Relaxed point defects in Zn2V2O7 (C2/c)

Each is one defect in a periodic cell, named by the atoms that it adds and removes. Nearby atoms may have rearranged, and its site needn't be the most stable one. Unless it was free, the lattice is the bulk crystal's, which may come from another functional.

Fe in place of one V atom (FeO56V15Zn16, charge -1, atomic moments summing to 3.8 μB), relaxed in r2SCAN:
88
Lattice="-3.7511 0 -9.3889 7.4703 -8.262 -0.0018 -7.4703 -8.262 0.0018" pbc="T T T"
Zn -1.441 -3.584 -9.269
Zn -1.41 -11.758 -9.201
Zn 2.307 -7.65 -9.207
Zn -5.175 -7.649 -9.207
O -3.31 -15.734 -8.431
O -2.571 -13.06 -8.367
O -7.088 -11.609 -8.414
O 0.426 -11.624 -8.403
O -6.32 -8.952 -8.334
O 1.216 -8.976 -8.307
O -3.375 -7.471 -8.341
O -2.641 -4.789 -8.332
O -2.136 -10.156 -8.082
O -5.864 -6.01 -8.085
O 1.606 -6.032 -8.123
O -2.133 -1.906 -8.092
V -2.608 -14.48 -7.484
V -6.362 -10.381 -7.465
V 1.146 -10.397 -7.437
V -2.634 -6.208 -7.448
O -4.693 -10.861 -7.072
O -8.414 -6.679 -7.038
O -0.96 -6.647 -7.041
O -4.67 -2.627 -7.026
V 0.718 -6.217 -6.655
V -3.041 -10.387 -6.633
V -6.75 -6.223 -6.625
V -3.016 -2.104 -6.625
O -3.518 -14.251 -6.055
O -7.224 -10.164 -5.984
O 0.249 -10.166 -5.978
O -3.494 -5.988 -5.965
O -3.102 -8.967 -5.756
O 4.35 -8.929 -5.775
O 0.731 -4.785 -5.794
O 0.695 -13.065 -5.743
O -2.314 -11.621 -5.676
O -6.029 -7.474 -5.69
O 1.4 -7.47 -5.695
O -2.28 -3.316 -5.655
Zn -0.469 -11.774 -4.879
Zn -4.185 -7.618 -4.883
Zn 3.242 -7.586 -4.878
Zn -0.43 -3.545 -4.859
Zn -3.305 -12.982 -4.486
Zn -7.001 -8.866 -4.509
Zn 0.432 -8.849 -4.495
Zn -3.221 -4.718 -4.458
O -1.421 -13.154 -3.701
O -4.483 -11.617 -3.717
O -5.178 -8.961 -3.661
O 2.273 -8.989 -3.672
O -0.902 -7.691 -3.719
O -8.191 -7.577 -3.685
O -1.375 -4.929 -3.716
O -4.408 -3.403 -3.64
O 3.51 -6.268 -3.479
O -0.22 -10.518 -3.371
O -3.957 -6.346 -3.381
O -0.23 -2.223 -3.396
V -0.733 -14.429 -2.784
V -4.473 -10.253 -2.763
V 3.007 -10.247 -2.754
V -0.764 -6.282 -2.793
O 0.944 -14.004 -2.361
O 4.678 -9.791 -2.35
O 0.881 -6.064 -2.419
O -2.795 -9.855 -2.331
V -1.122 -10.299 -1.917
Fe 2.681 -6.295 -1.907
V -4.858 -6.164 -1.923
V -1.132 -2.011 -1.94
O -1.61 -14.646 -1.32
O -5.377 -10.491 -1.307
O 2.126 -10.473 -1.293
O -1.681 -6.398 -1.303
O -1.174 -3.43 -1.058
O -1.16 -11.715 -1.028
O -0.411 -9.049 -0.971
O -4.867 -7.578 -1.026
O -4.172 -4.892 -0.994
O 3.309 -4.891 -1.036
O -0.417 -0.767 -0.998
O 2.703 -7.57 -0.762
Zn -2.382 -13.026 -0.249
Zn -6.048 -8.877 -0.185
Zn 1.418 -8.818 -0.154
Zn -2.311 -4.763 -0.226

Fe in place of one V atom (FeO56V15Zn16, charge +1, atomic moments summing to 1.9 μB), relaxed in r2SCAN:
88
Lattice="-3.7511 0 -9.3889 7.4703 -8.262 -0.0018 -7.4703 -8.262 0.0018" pbc="T T T"
Zn -1.422 -11.786 -9.195
Zn -5.173 -7.657 -9.193
Zn 2.322 -7.664 -9.204
Zn -1.458 -3.495 -9.18
O -7.069 -11.663 -8.453
O -3.319 -15.739 -8.379
O 0.416 -11.613 -8.4
O -6.324 -8.979 -8.358
O -3.3 -7.48 -8.444
O -2.585 -13.076 -8.299
O 1.143 -8.942 -8.344
O -2.575 -4.812 -8.339
O -2.131 -10.163 -8.095
O -5.867 -6.039 -8.102
O 1.626 -6.038 -8.092
O -2.114 -1.884 -8.081
V -6.362 -10.401 -7.487
V 1.125 -10.361 -7.46
V -2.611 -6.236 -7.463
V -2.617 -14.498 -7.425
O -4.697 -10.849 -7.071
O -0.946 -6.691 -7.056
O -8.424 -6.702 -7.04
O -4.675 -2.549 -7.043
V -3.036 -10.369 -6.642
V -6.756 -6.239 -6.633
V 0.72 -6.237 -6.636
V -3.01 -2.107 -6.62
O -7.239 -10.172 -6.021
O 0.234 -10.162 -5.995
O -3.501 -6.032 -6.003
O -3.498 -14.313 -5.926
O 0.682 -13.085 -5.75
O -3.082 -8.946 -5.771
O 0.695 -4.816 -5.758
O -2.308 -11.602 -5.689
O 4.438 -8.955 -5.732
O -6.051 -7.493 -5.692
O 1.422 -7.488 -5.687
O -2.305 -3.366 -5.68
Zn -0.47 -11.788 -4.889
Zn 3.252 -7.667 -4.908
Zn -4.219 -7.649 -4.883
Zn -0.461 -3.517 -4.897
Zn -3.287 -12.954 -4.531
Zn -7.03 -8.875 -4.523
Zn 0.471 -8.89 -4.51
Zn -3.268 -4.745 -4.499
O -1.476 -13.181 -3.708
O -5.195 -9.042 -3.703
O 2.317 -9.009 -3.695
O -1.404 -4.922 -3.697
O -4.45 -11.713 -3.639
O -8.191 -7.582 -3.643
O -0.607 -7.558 -3.592
O -4.412 -3.428 -3.62
O -0.239 -10.498 -3.404
O -3.983 -6.354 -3.404
O 3.412 -6.33 -3.358
O -0.243 -2.234 -3.409
V -0.749 -14.426 -2.765
V -4.481 -10.287 -2.764
V 3.029 -10.267 -2.753
V -0.682 -6.137 -2.732
O 0.915 -13.968 -2.35
O -2.811 -9.827 -2.374
O 4.685 -9.806 -2.337
O 1.011 -5.634 -2.266
V -1.151 -10.293 -1.954
V -4.882 -6.153 -1.941
Fe 2.592 -6.164 -1.922
V -1.118 -2.024 -1.936
O -1.659 -14.637 -1.304
O -5.357 -10.508 -1.289
O 2.136 -10.447 -1.278
O -1.588 -6.351 -1.293
O -1.179 -11.716 -1.078
O -4.901 -7.575 -1.063
O 2.565 -7.57 -1.104
O -1.16 -3.45 -1.064
O -0.453 -9.043 -0.999
O 3.263 -4.957 -1.002
O -4.175 -4.906 -0.99
O -0.409 -0.776 -0.989
Zn -2.287 -13.021 -0.185
Zn -6.05 -8.858 -0.18
Zn 1.36 -8.893 -0.193
Zn -2.334 -4.73 -0.187

Fe in place of one V atom (FeO56V15Zn16, charge +3), loosely relaxed in r2SCAN:
88
Lattice="-3.7511 0 -9.3889 7.4703 -8.262 -0.0018 -7.4703 -8.262 0.0018" pbc="T T T"
Zn -1.413 -11.801 -9.212
Zn 2.284 -7.699 -9.225
Zn -5.199 -7.638 -9.207
Zn -1.433 -3.445 -8.986
O -7.001 -11.678 -8.52
O -3.287 -7.503 -8.523
O -3.343 -15.749 -8.41
O 0.414 -11.619 -8.388
O 1.045 -8.915 -8.376
O -2.579 -4.822 -8.352
O -2.611 -13.084 -8.333
O -6.267 -8.994 -8.306
O -2.137 -10.231 -8.053
O -5.877 -6.074 -8.086
O -2.075 -1.811 -8.064
O 1.648 -6.062 -8.048
V -2.62 -14.514 -7.472
V -6.346 -10.426 -7.468
V 1.094 -10.326 -7.479
V -2.625 -6.259 -7.497
O -0.968 -6.705 -7.059
O -4.681 -2.437 -7.092
O -4.697 -10.894 -7
O -8.433 -6.698 -7.043
V -3.041 -10.375 -6.604
V -6.756 -6.285 -6.612
V 0.69 -6.255 -6.624
V -3.022 -2.05 -6.626
O -3.55 -6.046 -6.063
O -3.54 -14.328 -5.991
O -7.28 -10.218 -6.039
O 0.24 -10.154 -5.985
O -3.075 -8.913 -5.808
O 0.712 -13.123 -5.745
O 4.487 -8.93 -5.694
O 1.412 -7.503 -5.678
O 0.638 -4.835 -5.747
O -2.382 -3.364 -5.722
O -2.278 -11.559 -5.601
O -6.074 -7.55 -5.644
Zn 3.243 -7.678 -4.952
Zn -0.38 -11.784 -4.884
Zn -4.234 -7.681 -4.888
Zn -0.553 -3.537 -4.919
Zn -3.151 -12.988 -4.644
Zn -3.423 -4.719 -4.57
Zn -7.05 -8.92 -4.514
Zn 0.472 -8.866 -4.497
O -5.145 -9.315 -3.768
O -1.573 -4.903 -3.755
O -1.411 -13.163 -3.707
O 2.331 -8.905 -3.637
O -8.155 -7.594 -3.582
O -0.561 -7.477 -3.596
O -4.494 -3.374 -3.621
O 3.558 -6.283 -3.457
O -4.543 -12.139 -3.437
O -0.172 -10.478 -3.4
O -4.023 -6.368 -3.444
O -0.259 -2.267 -3.428
V -0.76 -6.048 -2.779
V -0.718 -14.421 -2.736
V -4.511 -10.51 -2.742
V 3.007 -10.219 -2.739
O 0.901 -5.304 -2.473
O -2.833 -10.119 -2.42
Fe 2.553 -5.524 -2.414
O 0.936 -13.954 -2.325
O 4.673 -9.809 -2.348
V -1.12 -10.36 -1.967
V -1.137 -2.046 -1.951
V -4.873 -6.171 -1.947
O -1.62 -14.596 -1.264
O -5.348 -10.614 -1.266
O -1.574 -6.311 -1.295
O 2.141 -10.354 -1.23
O -4.906 -7.625 -1.119
O -1.182 -3.473 -1.093
O -0.965 -11.748 -1.047
O -0.547 -9.033 -1.047
O -4.168 -4.928 -0.982
O -0.416 -0.811 -0.988
O 2.712 -6.669 -0.943
O 3.223 -5.349 -0.83
Zn -6.069 -8.852 -0.196
Zn 1.218 -9.003 -0.126
Zn -2.333 -4.727 -0.146
Zn -1.987 -12.982 -0.025

Fe in place of one V atom (FeO56V15Zn16, charge -2, atomic moments summing to 4.8 μB), relaxed in r2SCAN:
88
Lattice="-3.7511 0 -9.3889 7.4703 -8.262 -0.0018 -7.4703 -8.262 0.0018" pbc="T T T"
Zn -1.447 -3.561 -9.281
Zn -1.425 -11.767 -9.212
Zn -5.144 -7.649 -9.207
Zn 2.249 -7.631 -9.21
O -3.342 -15.741 -8.441
O -2.568 -13.079 -8.397
O 0.406 -11.625 -8.406
O -7.09 -11.563 -8.341
O 1.242 -8.992 -8.275
O -6.308 -8.921 -8.321
O -3.342 -7.464 -8.349
O -2.652 -4.777 -8.314
O -2.14 -10.164 -8.097
O -5.869 -6.007 -8.075
O 1.592 -6.002 -8.119
O -2.166 -1.923 -8.13
V -2.622 -14.489 -7.497
V 1.139 -10.417 -7.425
V -6.347 -10.343 -7.431
V -2.621 -6.201 -7.445
O -4.68 -10.842 -7.047
O -8.426 -6.689 -7.024
O -0.946 -6.623 -7.024
O -4.688 -2.688 -7.016
V -3.032 -2.138 -6.654
V -3.021 -10.389 -6.633
V -6.761 -6.226 -6.621
V 0.735 -6.2 -6.636
O -3.55 -14.232 -6.1
O 0.235 -10.165 -5.974
O -7.221 -10.134 -5.952
O -3.493 -6 -5.961
O 4.331 -8.956 -5.822
O 0.75 -4.779 -5.752
O 0.68 -13.062 -5.749
O -2.318 -11.644 -5.687
O -3.059 -8.969 -5.747
O -6.023 -7.463 -5.679
O 1.422 -7.47 -5.707
O -2.265 -3.323 -5.68
Zn -0.482 -11.769 -4.875
Zn -4.168 -7.63 -4.888
Zn 3.271 -7.631 -4.858
Zn -0.424 -3.527 -4.851
Zn -3.317 -13.039 -4.452
Zn -6.984 -8.855 -4.478
Zn 0.419 -8.833 -4.498
Zn -3.228 -4.724 -4.467
O -1.404 -13.13 -3.69
O -4.474 -11.628 -3.719
O 2.245 -9.054 -3.714
O -5.147 -8.969 -3.674
O -8.18 -7.568 -3.679
O -0.869 -7.644 -3.718
O -1.405 -4.884 -3.704
O -4.434 -3.431 -3.676
O 3.652 -6.385 -3.499
O -0.26 -10.503 -3.374
O -3.958 -6.362 -3.379
O -0.221 -2.219 -3.377
V -0.743 -14.419 -2.777
V -4.474 -10.269 -2.755
V 2.973 -10.284 -2.766
V -0.757 -6.23 -2.784
O 0.943 -13.998 -2.359
O 4.664 -9.869 -2.372
O 0.859 -5.933 -2.418
O -2.807 -9.864 -2.278
V -1.121 -10.295 -1.894
Fe 2.69 -6.28 -1.906
V -4.861 -6.163 -1.926
V -1.145 -2.025 -1.933
O -1.597 -14.61 -1.304
O 2.059 -10.57 -1.343
O -5.439 -10.448 -1.338
O -1.666 -6.387 -1.286
O -1.138 -11.701 -0.991
O -0.393 -9.043 -0.966
O -4.879 -7.569 -1.016
O -4.156 -4.896 -1.006
O 3.303 -4.757 -1.028
O -1.155 -3.428 -1.021
O -0.473 -0.746 -1.006
O 2.825 -7.753 -0.889
Zn -2.428 -12.993 -0.258
Zn -6.095 -8.86 -0.206
Zn 1.484 -8.812 -0.192
Zn -2.308 -4.764 -0.219

Fe in place of one V atom (FeO56V15Zn16, atomic moments summing to 2.8 μB), relaxed in r2SCAN:
88
Lattice="-3.7511 0 -9.3889 7.4703 -8.262 -0.0018 -7.4703 -8.262 0.0018" pbc="T T T"
Zn -1.427 -11.77 -9.191
Zn 2.323 -7.659 -9.198
Zn -5.175 -7.646 -9.203
Zn -1.423 -3.524 -9.216
O -3.311 -15.728 -8.386
O -7.063 -11.636 -8.427
O 0.416 -11.619 -8.397
O -3.314 -7.468 -8.425
O -2.587 -13.06 -8.302
O -6.312 -8.962 -8.332
O 1.165 -8.951 -8.334
O -2.583 -4.798 -8.35
O -2.132 -10.146 -8.099
O -5.853 -6.019 -8.085
O 1.629 -6.029 -8.1
O -2.114 -1.887 -8.085
V -6.353 -10.389 -7.465
V 1.132 -10.372 -7.454
V -2.612 -6.218 -7.468
V -2.615 -14.485 -7.429
O -4.686 -10.854 -7.065
O -0.944 -6.666 -7.062
O -8.416 -6.677 -7.035
O -4.672 -2.57 -7.044
V -3.028 -10.373 -6.642
V -6.744 -6.225 -6.624
V 0.725 -6.22 -6.64
V -3.011 -2.096 -6.624
O -7.228 -10.173 -5.995
O 0.242 -10.156 -5.99
O -3.495 -6.012 -6.002
O -3.501 -14.29 -5.949
O -3.088 -8.95 -5.772
O 0.711 -4.794 -5.774
O 0.701 -13.071 -5.739
O -2.303 -11.603 -5.681
O 4.401 -8.939 -5.744
O -6.039 -7.482 -5.687
O 1.416 -7.466 -5.679
O -2.298 -3.339 -5.676
Zn -0.46 -11.777 -4.887
Zn -4.2 -7.635 -4.886
Zn 3.25 -7.632 -4.862
Zn -0.46 -3.539 -4.865
Zn -3.279 -12.975 -4.488
Zn -7.014 -8.874 -4.513
Zn 0.44 -8.859 -4.505
Zn -3.257 -4.734 -4.491
O -1.44 -13.164 -3.703
O -4.464 -11.682 -3.674
O -5.181 -9.016 -3.69
O 2.287 -9.01 -3.695
O -0.827 -7.659 -3.675
O -8.186 -7.583 -3.659
O -1.414 -4.931 -3.717
O -4.41 -3.416 -3.627
O -0.22 -10.512 -3.388
O -3.984 -6.349 -3.401
O 3.51 -6.323 -3.366
O -0.234 -2.231 -3.395
V -0.739 -14.429 -2.772
V -4.475 -10.281 -2.766
V 3.018 -10.255 -2.757
V -0.783 -6.241 -2.771
O 0.929 -13.981 -2.357
O -2.801 -9.855 -2.359
O 4.682 -9.792 -2.354
O 0.866 -5.916 -2.336
V -1.132 -10.296 -1.941
V -4.874 -6.158 -1.933
Fe 2.618 -6.195 -1.916
V -1.128 -2.017 -1.935
O -1.614 -14.643 -1.303
O -5.358 -10.501 -1.296
O 2.133 -10.454 -1.284
O -1.712 -6.392 -1.305
O -1.151 -11.711 -1.052
O -1.186 -3.439 -1.061
O -0.437 -9.037 -0.994
O -4.894 -7.578 -1.05
O 2.647 -7.59 -1.031
O -4.196 -4.895 -0.984
O 3.331 -4.915 -1.045
O -0.411 -0.777 -0.983
Zn -2.31 -13.02 -0.211
Zn -6.05 -8.864 -0.179
Zn 1.387 -8.853 -0.206
Zn -2.338 -4.751 -0.209

Fe in place of one V atom (FeO56V15Zn16, charge +2, atomic moments summing to 1 μB), loosely relaxed in r2SCAN:
88
Lattice="-3.7511 0 -9.3889 7.4703 -8.262 -0.0018 -7.4703 -8.262 0.0018" pbc="T T T"
Zn -1.411 -11.8 -9.213
Zn 2.286 -7.696 -9.226
Zn -5.198 -7.637 -9.209
Zn -1.438 -3.453 -8.993
O -7.005 -11.675 -8.527
O -3.294 -7.512 -8.508
O -3.34 -15.748 -8.415
O 0.419 -11.616 -8.39
O 1.046 -8.913 -8.378
O -2.61 -13.077 -8.339
O -6.276 -8.992 -8.315
O -2.582 -4.824 -8.347
O -2.133 -10.223 -8.052
O -5.873 -6.068 -8.085
O -2.078 -1.816 -8.062
O 1.644 -6.06 -8.049
V -2.619 -14.509 -7.477
V -6.348 -10.424 -7.474
V 1.095 -10.324 -7.479
V -2.622 -6.264 -7.494
O -0.967 -6.711 -7.059
O -4.681 -2.436 -7.093
O -4.699 -10.886 -7.006
O -8.427 -6.693 -7.049
V -3.039 -10.368 -6.605
V -6.755 -6.279 -6.614
V 0.695 -6.256 -6.623
V -3.022 -2.048 -6.622
O -3.543 -6.048 -6.06
O -3.523 -14.317 -6.005
O -7.275 -10.217 -6.044
O 0.246 -10.15 -5.985
O -3.078 -8.907 -5.805
O 0.638 -4.832 -5.754
O 0.718 -13.12 -5.744
O 4.482 -8.928 -5.69
O -6.074 -7.548 -5.651
O 1.418 -7.496 -5.677
O -2.381 -3.358 -5.721
O -2.281 -11.541 -5.597
Zn -0.383 -11.783 -4.887
Zn -4.239 -7.681 -4.887
Zn 3.252 -7.659 -4.935
Zn -0.554 -3.55 -4.907
Zn -3.141 -12.993 -4.632
Zn -3.413 -4.728 -4.561
Zn -7.052 -8.924 -4.519
Zn 0.475 -8.864 -4.493
O -5.15 -9.303 -3.765
O -1.392 -13.169 -3.703
O -1.579 -4.914 -3.747
O 2.328 -8.936 -3.645
O -8.153 -7.599 -3.59
O -0.564 -7.488 -3.593
O -4.493 -3.388 -3.621
O -4.55 -12.116 -3.439
O -0.178 -10.485 -3.397
O -4.038 -6.379 -3.441
O 3.562 -6.308 -3.445
O -0.256 -2.267 -3.426
V -0.757 -6.054 -2.774
V -0.716 -14.428 -2.737
V -4.513 -10.498 -2.74
V 3.007 -10.23 -2.742
O 0.873 -5.29 -2.494
O -2.832 -10.113 -2.417
O 4.674 -9.814 -2.35
Fe 2.551 -5.497 -2.43
O 0.939 -13.968 -2.314
V -1.118 -10.359 -1.964
V -1.134 -2.046 -1.951
V -4.87 -6.179 -1.938
O -1.614 -14.594 -1.263
O -5.347 -10.608 -1.261
O -1.584 -6.317 -1.293
O 2.142 -10.353 -1.228
O -4.891 -7.63 -1.102
O -1.178 -3.471 -1.088
O -0.971 -11.747 -1.044
O -0.54 -9.036 -1.043
O -4.166 -4.925 -0.987
O -0.416 -0.814 -0.988
O 2.675 -6.674 -0.947
O 3.216 -5.364 -0.837
Zn -6.07 -8.852 -0.19
Zn -2.332 -4.73 -0.156
Zn 1.23 -8.99 -0.13
Zn -2.006 -12.989 -0.038
